Relaxed structures: InAs/AlSb on AlAs0.25Sb0.75(110)

Each layer is strained to the substrate's lattice, and an alloy is one quasirandom cell.

Bulk InAs, strained in its (110) plane (InAs), relaxed in r2SCAN+rVV10:
{"group": "Imm2", "cell": {"a": 4.271, "b": 4.328, "c": 6.04}, "sites": [["As", "2b", 0, 0.5, 0.2488], ["In", "2a", 0, 0, 0.0012]]}

A superlattice of the two layers (8 Al, 8 As, 8 In and 8 Sb atoms), relaxed in r2SCAN:
32
Lattice="4.2709 0 0 0 6.04 0 0 0 34.9873" pbc="T T T"
As 2.135 4.423 1.032
In 0 5.953 1.093
In 2.135 2.925 3.21
As 0 1.401 3.256
As 2.135 4.421 5.383
In 0 5.949 5.42
As 0 1.406 7.584
In 2.135 2.933 7.559
As 2.135 4.426 9.728
In 0 5.953 9.754
As 0 1.401 11.929
In 2.135 2.929 11.892
As 2.135 4.421 14.057
In 0 5.945 14.103
In 2.135 2.933 16.219
As 0 1.403 16.281
Al 0 0.121 18.363
Sb 2.135 4.624 18.462
Sb 0 1.588 20.595
Al 2.135 3.135 20.651
Al 0 0.114 22.815
Sb 2.135 4.61 22.855
Sb 0 1.587 25.03
Al 2.135 3.13 25.059
Al 0 0.11 27.241
Sb 2.135 4.607 27.27
Sb 0 1.59 29.445
Al 2.135 3.134 29.485
Al 0 0.115 31.649
Sb 2.135 4.608 31.705
Sb 0 1.604 33.838
Al 2.135 3.141 33.937
